Relaxed crystal structures

CsK2Sb (Fm-3m), relaxed in HSE06+D3:
{"group": "Fm-3m", "cell": {"a": 8.372}, "sites": [["Sb", "4a", 0, 0, 0], ["Cs", "4b", 0.5, 0.5, 0.5], ["K", "8c", 0.25, 0.25, 0.25]]}

CsCaSb (P4/nmm), relaxed in HSE06+D3:
{"group": "P4/nmm", "origin": 2, "cell": {"a": 5.311, "c": 8.6}, "sites": [["Ca", "2a", 0.75, 0.25, 0], ["Sb", "2c", 0.25, 0.25, 0.192], ["Cs", "2c", 0.25, 0.25, 0.6333]]}

CsBaSb (P4/nmm), relaxed in HSE06+D3:
{"group": "P4/nmm", "origin": 2, "cell": {"a": 5.774, "c": 8.792}, "sites": [["Ba", "2a", 0.75, 0.25, 0], ["Sb", "2c", 0.25, 0.25, 0.21], ["Cs", "2c", 0.25, 0.25, 0.6285]]}

Cs2NaSb (P63/mmc), relaxed in HSE06+D3:
{"group": "P6_3/mmc", "cell": {"a": 5.643, "c": 12.095}, "sites": [["Sb", "2c", "1/3", "2/3", 0.25], ["Na", "2b", 0, 0, 0.25], ["Cs", "4f", "1/3", "2/3", 0.585]]}

CsNa2Sb (Fm-3m), relaxed in HSE06+D3:
{"group": "Fm-3m", "cell": {"a": 7.794}, "sites": [["Sb", "4a", 0, 0, 0], ["Cs", "4b", 0.5, 0.5, 0.5], ["Na", "8c", 0.25, 0.25, 0.25]]}

CsNa2Sb (Pmmn), relaxed in HSE06+D3:
{"group": "Pmmn", "origin": 2, "cell": {"a": 5.271, "b": 7.597, "c": 6.895}, "sites": [["Sb", "2a", 0.25, 0.25, 0.1959], ["Cs", "2b", 0.25, 0.75, 0.3846], ["Na", "4e", 0.25, 0.5373, 0.8759]]}

Cs3Sb (Fm-3m), relaxed in HSE06+D3:
{"group": "Fm-3m", "cell": {"a": 8.921}, "sites": [["Sb", "4a", 0, 0, 0], ["Cs", "4b", 0.5, 0.5, 0.5], ["Cs", "8c", 0.25, 0.25, 0.25]]}

CsSrSb (P4/nmm), relaxed in HSE06+D3:
{"group": "P4/nmm", "origin": 2, "cell": {"a": 5.561, "c": 8.683}, "sites": [["Sr", "2a", 0.75, 0.25, 0], ["Sb", "2c", 0.25, 0.25, 0.2002], ["Cs", "2c", 0.25, 0.25, 0.6304]]}

CsSrSb (Pnma), relaxed in HSE06+D3:
{"group": "Pnma", "cell": {"a": 9.635, "b": 5.545, "c": 9.254}, "sites": [["Cs", "4c", 0.0046, 0.25, 0.1591], ["Sr", "4c", 0.1463, 0.25, 0.5778], ["Sb", "4c", 0.3063, 0.25, 0.8901]]}

CsK2Sb (P-3m1), relaxed in HSE06+D3:
{"group": "P-3m1", "cell": {"a": 5.984, "c": 11.063}, "sites": [["Sb", "2d", "1/3", "2/3", 0.2339], ["K", "2c", 0, 0, 0.2173], ["K", "2d", "1/3", "2/3", 0.9196], ["Cs", "2d", "1/3", "2/3", 0.5877]]}

CsK2Sb (F-43m), relaxed in HSE06+D3:
{"group": "F-43m", "cell": {"a": 8.532}, "sites": [["Sb", "4a", 0, 0, 0], ["K", "4b", 0.5, 0.5, 0.5], ["Cs", "4c", 0.25, 0.25, 0.25], ["K", "4d", 0.75, 0.75, 0.75]]}
